Relaxed structures from a DFT study of these cases:
- Nb (Im-3m)
- pseudomorphic Nb on Al(110)

They can include metastable forms and reference structures, such as a clean host or a free molecule. Learned potentials proposed many of the starting structures, and made any amorphous part.

Whole layers (Al11Nb, net moment 0.7 μB), relaxed in r2SCAN+rVV10 with the first 3 atoms held:
12
Lattice="2.821 0 0 0 3.9895 0 0 0 36.1" pbc="T T F"
Al 0 0 2
Al 1.411 1.995 3.411
Al 0 0 4.821
Al 1.411 1.995 6.214
Al 0 0 7.642
Al 1.411 1.995 9.07
Al 0 0 10.485
Al 1.411 1.995 11.891
Al 0 0 13.298
Al 1.411 1.995 14.728
Al 0 0 16.144
Nb 1.411 1.995 17.435

Whole layers (Al11Nb, net moment 0.3 μB), relaxed in PBEsol with the first 3 atoms held:
12
Lattice="2.8386 0 0 0 4.0143 0 0 0 36.3245" pbc="T T F"
Al 0 0 2.012
Al 1.419 2.007 3.432
Al 0 0 4.851
Al 1.419 2.007 6.248
Al 0 0 7.679
Al 1.419 2.007 9.114
Al 0 0 10.533
Al 1.419 2.007 11.943
Al 0 0 13.354
Al 1.419 2.007 14.782
Al 0 0 16.226
Nb 1.419 2.007 17.468

Whole layers (Al11Nb), relaxed in rev-vdW-DF2 with the first 3 atoms held:
12
Lattice="2.8594 0 0 0 4.0438 0 0 0 36.5913" pbc="T T F"
Al 0 0 2.027
Al 1.43 2.022 3.457
Al 0 0 4.887
Al 1.43 2.022 6.29
Al 0 0 7.731
Al 1.43 2.022 9.177
Al 0 0 10.607
Al 1.43 2.022 12.021
Al 0 0 13.44
Al 1.43 2.022 14.87
Al 0 0 16.33
Nb 1.43 2.022 17.565

Whole layers (Al11Nb, net moment 0.6 μB), relaxed in RPBE with the first 3 atoms held:
12
Lattice="2.8748 0 0 0 4.0656 0 0 0 36.7888" pbc="T T F"
Al 0 0 2.038
Al 1.437 2.033 3.476
Al 0 0 4.913
Al 1.437 2.033 6.325
Al 0 0 7.772
Al 1.437 2.033 9.225
Al 0 0 10.661
Al 1.437 2.033 12.087
Al 0 0 13.512
Al 1.437 2.033 14.955
Al 0 0 16.418
Nb 1.437 2.033 17.676

Whole layers (Al11Nb2, net moment 0.1 μB), relaxed in PBEsol with the first 3 atoms held:
13
Lattice="2.8386 0 0 0 4.0143 0 0 0 36.3245" pbc="T T F"
Al 0 0 2.012
Al 1.419 2.007 3.432
Al 0 0 4.851
Al 1.419 2.007 6.25
Al 0 0 7.677
Al 1.42 2.007 9.107
Al 0.001 0 10.523
Al 1.42 2.007 11.94
Al 0.001 0 13.35
Al 1.42 2.007 14.766
Al 0 0 16.198
Nb 1.419 2.007 17.573
Nb 0 4.014 19.042

Whole layers (Al11Nb2), relaxed in rev-vdW-DF2 with the first 3 atoms held:
13
Lattice="2.8594 0 0 0 4.0438 0 0 0 36.5913" pbc="T T F"
Al 0 0 2.027
Al 1.43 2.022 3.457
Al 0 0 4.887
Al 1.43 2.022 6.291
Al 0 0 7.726
Al 1.43 2.022 9.167
Al 0 0 10.588
Al 1.43 2.022 12.014
Al 0 0.001 13.429
Al 1.43 2.023 14.848
Al 0 0.001 16.285
Nb 1.43 2.023 17.664
Nb 0 0.001 19.144

Whole layers (Al11Nb2, net moment 0.4 μB), relaxed in RPBE with the first 3 atoms held:
13
Lattice="2.8748 0 0 0 4.0656 0 0 0 36.7888" pbc="T T F"
Al 0 0 2.038
Al 1.437 2.033 3.476
Al 0 0 4.913
Al 1.437 2.033 6.328
Al 0 0 7.773
Al 1.437 2.033 9.223
Al 0 0 10.654
Al 1.437 2.033 12.09
Al 0 0 13.517
Al 1.437 2.033 14.95
Al 0 0 16.402
Nb 1.437 2.033 17.793
Nb 0 0 19.296

Whole layers (Al11Nb2, net moment 0.6 μB), relaxed in r2SCAN+rVV10 with the first 3 atoms held:
13
Lattice="2.821 0 0 0 3.9895 0 0 0 36.1" pbc="T T F"
Al 0 0 2
Al 1.411 1.995 3.411
Al 0 0 4.821
Al 1.411 1.995 6.214
Al 0 0 7.638
Al 1.411 1.995 9.062
Al 0 0 10.473
Al 1.411 1.995 11.886
Al 0 0 13.291
Al 1.411 1.995 14.708
Al 0 0 16.135
Nb 1.411 1.995 17.521
Nb 0 0 19.056

Whole layers (Al11Nb2, net moment 1.4 μB), relaxed in r2SCAN+rVV10 with the first 3 atoms held:
13
Lattice="2.821 0 0 0 3.9895 0 0 0 36.1" pbc="T T F"
Al 0 0 2
Al 1.411 1.995 3.411
Al 0 0 4.821
Al 1.411 1.995 6.212
Al 0 0 7.636
Al 1.411 1.995 9.063
Al 0 0 10.477
Al 1.411 1.995 11.881
Al 0 0 13.291
Al 1.411 1.995 14.706
Al 0 0 16.209
Nb 1.411 1.995 17.438
Nb 1.411 0 19.191

Whole layers (Al11Nb2, net moment 0.7 μB), relaxed in r2SCAN+rVV10 with the first 3 atoms held:
13
Lattice="2.821 0 0 0 3.9895 0 0 0 36.1" pbc="T T F"
Al 0 0 2
Al 1.411 1.995 3.411
Al 0 0 4.821
Al 1.411 1.995 6.224
Al 0 0 7.645
Al 1.411 1.995 9.076
Al 0 0 10.47
Al 1.411 1.995 11.918
Al 0 0 13.282
Al 1.411 1.995 14.83
Al 0 0 15.989
Nb 0 1.995 17.674
Nb 1.411 0 19.181

Whole layers (Al11Nb2, net moment 0.6 μB), relaxed in r2SCAN+rVV10 with the first 3 atoms held:
13
Lattice="2.821 0 0 0 3.9895 0 0 0 36.1" pbc="T T F"
Al 0 0 2
Al 1.411 1.995 3.411
Al 0 0 4.821
Al 1.411 1.995 6.223
Al 0 0 7.647
Al 1.411 1.995 9.075
Al 0 0 10.477
Al 1.411 1.995 11.922
Al 0 0 13.279
Al 1.411 1.995 14.845
Al 0 0 15.971
Nb 0 1.995 17.583
Nb 0 0 19.304

Whole layers (Al11Nb3, net moment 0.4 μB), relaxed in r2SCAN+rVV10 with the first 3 atoms held:
14
Lattice="2.821 0 0 0 3.9895 0 0 0 36.1" pbc="T T F"
Al 0 0 2
Al 1.411 1.995 3.411
Al 0 0 4.821
Al 1.408 1.995 6.222
Al 2.817 3.989 7.651
Al 1.407 1.994 9.081
Al 2.818 3.989 10.492
Al 1.41 1.994 11.91
Al 0.001 3.989 13.322
Al 1.407 1.994 14.752
Al 2.818 3.988 16.184
Nb 1.451 1.993 17.573
Nb 0.467 3.988 19.146
Nb 2.256 1.993 20.603

Whole layers (Al11Nb3), relaxed in PBEsol with the first 3 atoms held:
14
Lattice="2.8386 0 0 0 4.0143 0 0 0 36.3245" pbc="T T F"
Al 0 0 2.012
Al 1.419 2.007 3.432
Al 0 0 4.851
Al 1.422 2.007 6.261
Al 0.007 0 7.695
Al 1.432 2.007 9.131
Al 0.018 0 10.546
Al 1.444 2.007 11.971
Al 0.029 0 13.392
Al 1.445 2.007 14.826
Al 0.027 0 16.271
Nb 1.491 2.007 17.642
Nb 0.536 0 19.158
Nb 2.386 2.007 20.526

Whole layers (Al11Nb3), relaxed in rev-vdW-DF2 with the first 3 atoms held:
14
Lattice="2.8594 0 0 0 4.0438 0 0 0 36.5913" pbc="T T F"
Al 0 0 2.027
Al 1.43 2.022 3.457
Al 0 0 4.887
Al 1.432 2.022 6.303
Al 0.006 0 7.746
Al 1.441 2.022 9.193
Al 0.016 0 10.616
Al 1.453 2.022 12.049
Al 0.026 0 13.477
Al 1.453 2.022 14.917
Al 0.015 0 16.374
Nb 1.487 2.022 17.744
Nb 0.522 0 19.274
Nb 2.382 2.022 20.654

Whole layers (Al11Nb3), relaxed in RPBE with the first 3 atoms held:
14
Lattice="2.8748 0 0 0 4.0656 0 0 0 36.7888" pbc="T T F"
Al 0 0 2.038
Al 1.437 2.033 3.476
Al 0 0 4.913
Al 1.438 2.033 6.339
Al 0.003 0 7.79
Al 1.443 2.033 9.245
Al 0.008 0 10.677
Al 1.451 2.033 12.119
Al 0.014 0 13.557
Al 1.448 2.033 15.007
Al 0.001 0 16.474
Nb 1.476 2.033 17.859
Nb 0.482 0 19.42
Nb 2.321 2.033 20.826

Whole layers (Al11Nb3, net moment 0.6 μB), relaxed in r2SCAN+rVV10 with the first 3 atoms held:
14
Lattice="2.821 0 0 0 3.9895 0 0 0 36.1" pbc="T T F"
Al 0 0 2
Al 1.411 1.995 3.411
Al 0 0 4.821
Al 1.411 1.995 6.221
Al 0 0 7.648
Al 1.411 1.995 9.077
Al 0 0.001 10.486
Al 1.411 1.995 11.901
Al 0 0.001 13.31
Al 1.411 1.995 14.739
Al 0 0.001 16.177
Nb 1.411 1.996 17.555
Nb 0 0.001 19.209
Nb 1.41 1.996 20.696

Whole layers (Al11Nb3, net moment 1.2 μB), relaxed in r2SCAN+rVV10 with the first 3 atoms held:
14
Lattice="2.821 0 0 0 3.9895 0 0 0 36.1" pbc="T T F"
Al 0 0 2
Al 1.411 1.995 3.411
Al 0 0 4.821
Al 1.411 1.994 6.223
Al 0 3.989 7.647
Al 1.411 1.994 9.075
Al 0 3.988 10.489
Al 1.411 1.993 11.902
Al 0 3.988 13.315
Al 1.411 1.992 14.74
Al 0 3.987 16.162
Nb 1.411 1.992 17.596
Nb 0 3.986 19.108
Nb 0 1.992 20.756

Whole layers (Al11Nb3, net moment 0.5 μB), relaxed in r2SCAN+rVV10 with the first 3 atoms held:
14
Lattice="2.821 0 0 0 3.9895 0 0 0 36.1" pbc="T T F"
Al 0 0 2
Al 1.411 1.995 3.411
Al 0 0 4.821
Al 1.411 1.995 6.221
Al 0 0 7.653
Al 1.411 1.995 9.083
Al 0 0 10.494
Al 1.411 1.995 11.906
Al 0 0 13.326
Al 1.411 1.995 14.747
Al 0 0 16.237
Nb 1.411 1.995 17.522
Nb 1.411 0 19.276
Nb 0 1.995 20.703

Whole layers (Al11Nb3, net moment 0.8 μB), relaxed in r2SCAN+rVV10 with the first 3 atoms held:
14
Lattice="2.821 0 0 0 3.9895 0 0 0 36.1" pbc="T T F"
Al 0 0 2
Al 1.411 1.995 3.411
Al 0 0 4.821
Al 1.411 1.995 6.222
Al 0 0 7.65
Al 1.411 1.995 9.082
Al 0 0 10.494
Al 1.411 1.994 11.904
Al 0 3.989 13.325
Al 1.411 1.994 14.743
Al 0 3.989 16.248
Nb 1.411 1.994 17.539
Nb 1.411 3.989 19.194
Nb 1.411 1.994 20.824

Whole layers (Al11Nb3, net moment 0.5 μB), relaxed in r2SCAN+rVV10 with the first 3 atoms held:
14
Lattice="2.821 0 0 0 3.9895 0 0 0 36.1" pbc="T T F"
Al 0 0 2
Al 1.411 1.995 3.411
Al 0 0 4.821
Al 1.411 1.995 6.225
Al 0 0 7.649
Al 1.411 1.995 9.076
Al 0 0 10.478
Al 1.411 1.995 11.923
Al 0 0 13.283
Al 1.411 1.995 14.863
Al 0 0 15.977
Nb 0 1.995 17.649
Nb 1.411 0 19.256
Nb 0 1.995 20.774

Whole layers (Al11Nb3, net moment 1 μB), relaxed in r2SCAN+rVV10 with the first 3 atoms held:
14
Lattice="2.821 0 0 0 3.9895 0 0 0 36.1" pbc="T T F"
Al 0 0 2
Al 1.411 1.995 3.411
Al 0 0 4.821
Al 1.411 1.995 6.231
Al 0 0 7.653
Al 1.411 1.995 9.086
Al 0 0 10.488
Al 1.411 1.995 11.934
Al 0 0 13.299
Al 1.411 1.995 14.877
Al 0 0 16.01
Nb 0 1.995 17.688
Nb 1.411 0 19.104
Nb 1.411 1.995 20.77

Whole layers (Al11Nb3, net moment 0.5 μB), relaxed in r2SCAN+rVV10 with the first 3 atoms held:
14
Lattice="2.821 0 0 0 3.9895 0 0 0 36.1" pbc="T T F"
Al 0 0 2
Al 1.411 1.995 3.411
Al 0 0 4.821
Al 1.411 1.995 6.228
Al 0 0 7.654
Al 1.411 1.995 9.086
Al 0 0 10.482
Al 1.411 1.995 11.935
Al 0 0.001 13.29
Al 1.411 1.995 14.876
Al 0 0.001 15.985
Nb 0 1.996 17.626
Nb 0 0.001 19.351
Nb 1.411 1.996 20.744

Whole layers (Al11Nb3, net moment 0.7 μB), relaxed in r2SCAN+rVV10 with the first 3 atoms held:
14
Lattice="2.821 0 0 0 3.9895 0 0 0 36.1" pbc="T T F"
Al 0 0 2
Al 1.411 1.995 3.411
Al 0 0 4.821
Al 1.411 1.994 6.232
Al 0 3.988 7.657
Al 1.411 1.992 9.093
Al 0 3.987 10.495
Al 1.411 1.991 11.948
Al 0 3.986 13.312
Al 1.411 1.99 14.896
Al 0 3.984 16.012
Nb 0 1.989 17.676
Nb 0 3.984 19.292
Nb 0 1.989 20.922

Whole layers (Al11Nb), relaxed in r2SCAN+rVV10 with the first 3 atoms held:
12
Lattice="2.821 0 0 0 3.9895 0 0 0 36.1" pbc="T T F"
Al 0 0 2
Al 1.411 1.995 3.411
Al 0 0 4.821
Al 1.411 1.995 6.207
Al 0 0 7.625
Al 1.411 1.995 9.038
Al 0 0 10.452
Al 1.411 1.995 11.841
Al 0 0 13.266
Al 1.411 1.995 14.644
Nb 0 0 16.05
Al 1.411 1.995 17.354

Whole layers (Al11Nb), relaxed in PBEsol with the first 3 atoms held:
12
Lattice="2.8386 0 0 0 4.0143 0 0 0 36.3245" pbc="T T F"
Al 0 0 2.012
Al 1.419 2.007 3.432
Al 0 0 4.851
Al 1.419 2.007 6.242
Al 0 0 7.665
Al 1.419 2.007 9.082
Al 0 0 10.502
Al 1.419 2.007 11.893
Al 0 0 13.32
Al 1.419 2.007 14.704
Nb 0 0 16.09
Al 1.419 2.007 17.381

Whole layers (Al11Nb), relaxed in rev-vdW-DF2 with the first 3 atoms held:
12
Lattice="2.8594 0 0 0 4.0438 0 0 0 36.5913" pbc="T T F"
Al 0 0 2.027
Al 1.43 2.022 3.457
Al 0 0 4.887
Al 1.43 2.022 6.282
Al 0 0 7.714
Al 1.43 2.022 9.139
Al 0 0 10.57
Al 1.43 2.022 11.961
Al 0 0 13.394
Al 1.43 2.022 14.782
Nb 0 0 16.171
Al 1.43 2.022 17.474

Whole layers (Al11Nb), relaxed in RPBE with the first 3 atoms held:
12
Lattice="2.8748 0 0 0 4.0656 0 0 0 36.7888" pbc="T T F"
Al 0 0 2.038
Al 1.437 2.033 3.476
Al 0 0 4.913
Al 1.437 2.033 6.32
Al 0 0 7.76
Al 1.437 2.033 9.194
Al 0 0 10.633
Al 1.437 2.033 12.038
Al 0 0 13.482
Al 1.437 2.033 14.881
Nb 0 0 16.288
Al 1.437 2.033 17.593
